Relaxed structures from a DFT study of Co at the Σ9 (111)/(-1-15)[1-10] asymmetric tilt grain boundary in fcc Cu

They can include metastable forms and reference structures, such as a clean host or a free molecule. Learned potentials proposed many of the starting structures, and made any amorphous part.

A bicrystal and its third vector (CoCu215, net moment 1.9 μB), relaxed in r2SCAN:
216
Lattice="7.5851 0 0.0001 0 13.1378 -0.0058 0.0004 6.1357 25.0634" pbc="T T T"
Cu 1.904 10.539 0.306
Cu 4.433 10.54 0.306
Cu 6.961 10.54 0.306
Cu 0.64 3.893 0.607
Cu 3.169 3.893 0.607
Cu 5.697 3.893 0.606
Cu 0.64 8.389 0.731
Cu 3.169 8.389 0.731
Cu 5.697 8.389 0.731
Cu 0.64 12.735 0.738
Cu 3.169 12.735 0.738
Cu 5.697 12.735 0.739
Cu 1.904 1.781 0.831
Cu 4.433 1.781 0.831
Cu 6.961 1.781 0.831
Cu 1.904 6.11 0.786
Cu 4.432 6.11 0.785
Cu 6.961 6.11 0.785
Cu 0.64 9.889 2.63
Cu 3.169 9.889 2.63
Cu 5.697 9.89 2.63
Cu 1.904 12.02 2.737
Cu 4.433 12.02 2.738
Cu 6.961 12.02 2.738
Cu 0.64 1.072 2.832
Cu 3.169 1.072 2.832
Cu 5.697 1.072 2.832
Cu 1.904 3.283 2.789
Cu 4.433 3.283 2.789
Cu 6.961 3.283 2.789
Cu 0.64 5.432 2.813
Cu 3.169 5.432 2.813
Cu 5.697 5.432 2.812
Cu 1.904 7.654 2.771
Cu 4.433 7.654 2.771
Cu 6.961 7.654 2.771
Cu 0.641 6.925 4.83
Cu 3.168 6.925 4.83
Cu 5.697 6.926 4.829
Cu 1.904 9.138 4.755
Cu 4.433 9.138 4.755
Cu 6.961 9.138 4.754
Cu 0.64 11.306 4.784
Cu 3.169 11.306 4.784
Cu 5.697 11.306 4.784
Cu 1.904 13.494 4.843
Cu 4.433 13.495 4.844
Cu 6.961 13.495 4.844
Cu 0.64 2.552 4.867
Cu 3.169 2.552 4.867
Cu 5.697 2.551 4.869
Cu 1.904 4.727 4.89
Cu 4.433 4.726 4.89
Cu 6.961 4.726 4.89
Cu 0.64 8.402 6.843
Cu 3.168 8.402 6.843
Cu 5.697 8.403 6.842
Cu 1.904 10.579 6.85
Cu 1.904 1.825 6.929
Cu 4.432 1.828 6.932
Cu 6.962 1.828 6.932
Cu 1.904 6.202 6.909
Cu 4.433 6.204 6.906
Cu 6.961 6.204 6.906
Cu 4.433 10.579 6.85
Cu 6.961 10.579 6.85
Cu 0.64 12.775 6.861
Cu 3.169 12.775 6.861
Cu 5.697 12.778 6.862
Cu 0.641 3.991 6.979
Cu 3.168 3.991 6.979
Cu 5.697 3.992 6.976
Cu 1.904 7.7 8.925
Cu 4.433 7.699 8.924
Cu 6.961 7.699 8.924
Cu 0.64 9.846 8.934
Cu 3.169 9.846 8.934
Cu 5.697 9.845 8.934
Cu 1.905 12.06 8.871
Cu 4.434 12.061 8.872
Cu 6.96 12.061 8.872
Cu 0.639 5.479 8.967
Cu 3.17 5.479 8.967
Cu 5.697 5.479 8.966
Cu 0.638 14.245 8.97
Cu 3.171 14.245 8.97
Cu 5.697 14.248 8.971
Co 1.905 3.242 9.107
Cu 4.435 3.241 9.102
Cu 6.959 3.241 9.102
Cu 0.64 11.36 10.868
Cu 3.169 11.36 10.869
Cu 5.697 11.361 10.869
Cu 4.432 4.745 11.007
Cu 6.962 4.745 11.007
Cu 1.905 4.756 11.012
Cu 0.639 7.032 10.956
Cu 3.17 7.032 10.956
Cu 5.697 7.029 10.955
Cu 1.904 13.541 10.97
Cu 4.434 13.54 10.972
Cu 6.96 13.54 10.972
Cu 1.905 9.251 11.134
Cu 4.434 9.251 11.133
Cu 6.961 9.251 11.133
Cu 0.642 15.732 11.416
Cu 3.167 15.732 11.416
Cu 5.697 15.731 11.426
Cu 0.639 5.556 12.913
Cu 3.17 5.556 12.913
Cu 5.697 5.554 12.911
Cu 1.905 11.857 12.862
Cu 4.433 11.855 12.863
Cu 6.962 11.855 12.863
Cu 1.904 7.733 13.032
Cu 4.434 7.733 13.033
Cu 6.96 7.733 13.033
Cu 1.905 14.354 13.228
Cu 4.433 14.352 13.229
Cu 6.962 14.352 13.229
Cu 0.641 9.859 13.586
Cu 3.169 9.859 13.586
Cu 5.697 9.86 13.586
Cu 1.905 3.604 13.721
Cu 4.433 3.601 13.717
Cu 6.961 3.601 13.716
Cu 0.641 12.727 14.721
Cu 3.169 12.727 14.721
Cu 5.697 12.726 14.722
Cu 1.905 6.104 14.89
Cu 4.434 6.104 14.89
Cu 6.96 6.104 14.89
Cu 1.905 8.5 15.345
Cu 4.434 8.5 15.345
Cu 6.962 8.5 15.345
Cu 0.641 15.121 15.272
Cu 3.169 15.121 15.272
Cu 5.698 15.119 15.273
Cu 1.905 10.89 15.784
Cu 4.433 10.89 15.784
Cu 6.962 10.89 15.784
Cu 0.64 4.316 15.946
Cu 3.169 4.316 15.946
Cu 5.697 4.315 15.945
Cu 1.905 13.416 16.717
Cu 4.433 13.416 16.717
Cu 6.962 13.416 16.717
Cu 0.641 6.872 16.85
Cu 3.169 6.872 16.85
Cu 5.697 6.872 16.851
Cu 0.641 9.271 17.375
Cu 3.169 9.271 17.375
Cu 5.698 9.272 17.375
Cu 1.905 15.813 17.362
Cu 4.433 15.813 17.362
Cu 6.962 15.812 17.362
Cu 0.641 11.645 17.917
Cu 3.169 11.645 17.917
Cu 5.697 11.645 17.916
Cu 1.905 5.096 18.015
Cu 4.433 5.096 18.015
Cu 6.962 5.096 18.015
Cu 0.641 14.141 18.764
Cu 3.169 14.141 18.764
Cu 5.697 14.141 18.763
Cu 1.905 7.605 18.896
Cu 4.433 7.605 18.896
Cu 6.962 7.605 18.896
Cu 1.905 9.978 19.441
Cu 4.433 9.979 19.441
Cu 6.961 9.979 19.441
Cu 0.641 16.561 19.415
Cu 3.169 16.561 19.415
Cu 5.697 16.561 19.415
Cu 1.905 12.379 19.96
Cu 4.434 12.38 19.96
Cu 6.961 12.38 19.96
Cu 0.641 5.818 20.06
Cu 3.169 5.818 20.06
Cu 5.698 5.818 20.06
Cu 1.905 14.923 20.832
Cu 4.434 14.923 20.832
Cu 6.962 14.923 20.832
Cu 0.641 8.362 21.035
Cu 3.169 8.362 21.035
Cu 5.698 8.362 21.036
Cu 0.641 10.752 21.469
Cu 3.169 10.752 21.469
Cu 5.697 10.752 21.469
Cu 1.905 17.254 21.507
Cu 4.434 17.253 21.507
Cu 6.961 17.253 21.507
Cu 0.641 13.152 21.918
Cu 3.169 13.152 21.918
Cu 5.698 13.153 21.918
Cu 1.905 6.503 22.051
Cu 4.433 6.503 22.052
Cu 6.962 6.503 22.052
Cu 0.641 15.645 23.062
Cu 3.169 15.645 23.062
Cu 5.698 15.645 23.064
Cu 1.905 9.407 23.245
Cu 4.433 9.407 23.245
Cu 6.962 9.407 23.245
Cu 0.641 18.027 23.553
Cu 3.169 18.027 23.553
Cu 5.697 18.028 23.553
Cu 0.641 11.533 23.776
Cu 3.169 11.533 23.776
Cu 5.698 11.534 23.776
Cu 0.641 7.388 23.902
Cu 3.169 7.388 23.902
Cu 5.698 7.388 23.902
Cu 1.905 13.708 23.896
Cu 4.433 13.708 23.895
Cu 6.962 13.708 23.895

A bicrystal and its third vector (Cu72), relaxed in r2SCAN:
72
Lattice="2.5284 0 0 0 13.1378 0.0171 0 6.1793 25.0304" pbc="T T T"
Cu 1.896 10.557 0.322
Cu 0.632 3.907 0.619
Cu 0.632 8.403 0.715
Cu 0.632 12.75 0.742
Cu 1.896 1.797 0.825
Cu 1.896 6.121 0.782
Cu 0.632 9.902 2.623
Cu 1.896 12.033 2.739
Cu 0.632 1.085 2.828
Cu 1.896 3.293 2.79
Cu 0.632 5.444 2.808
Cu 1.896 7.668 2.758
Cu 1.896 9.157 4.741
Cu 0.632 6.943 4.815
Cu 0.632 11.324 4.781
Cu 1.896 13.51 4.841
Cu 0.632 2.566 4.863
Cu 1.896 4.742 4.882
Cu 0.632 8.426 6.822
Cu 1.896 10.602 6.84
Cu 1.896 1.844 6.923
Cu 1.896 6.225 6.889
Cu 0.632 12.796 6.862
Cu 0.632 4.011 6.963
Cu 0.632 5.5 8.946
Cu 1.896 7.724 8.896
Cu 0.632 9.875 8.914
Cu 1.896 12.083 8.876
Cu 0.632 14.273 8.965
Cu 1.896 3.266 9.081
Cu 0.632 7.048 10.921
Cu 0.632 11.371 10.879
Cu 1.896 4.765 10.989
Cu 1.896 13.556 10.962
Cu 1.896 9.261 11.085
Cu 0.632 15.749 11.381
Cu 0.632 5.599 12.883
Cu 1.896 11.915 12.868
Cu 1.896 7.772 12.995
Cu 1.896 14.41 13.208
Cu 0.632 9.898 13.518
Cu 1.896 3.655 13.688
Cu 0.632 12.806 14.714
Cu 1.896 6.164 14.856
Cu 1.896 8.564 15.3
Cu 0.632 15.191 15.251
Cu 1.896 10.952 15.735
Cu 0.632 4.382 15.916
Cu 1.896 13.492 16.702
Cu 0.632 6.939 16.811
Cu 0.632 9.337 17.33
Cu 1.896 15.885 17.339
Cu 0.632 11.708 17.873
Cu 1.896 5.166 17.981
Cu 0.632 14.214 18.745
Cu 1.896 7.672 18.854
Cu 1.896 10.043 19.397
Cu 0.632 16.633 19.387
Cu 1.896 12.441 19.915
Cu 0.632 5.888 20.024
Cu 1.896 14.998 20.81
Cu 0.632 8.428 20.991
Cu 0.632 10.816 21.426
Cu 1.896 17.327 21.475
Cu 0.632 13.216 21.87
Cu 1.896 6.574 22.012
Cu 0.632 15.725 23.038
Cu 1.896 9.482 23.208
Cu 0.632 18.107 23.518
Cu 0.632 11.608 23.731
Cu 1.896 13.781 23.843
Cu 0.632 7.465 23.858
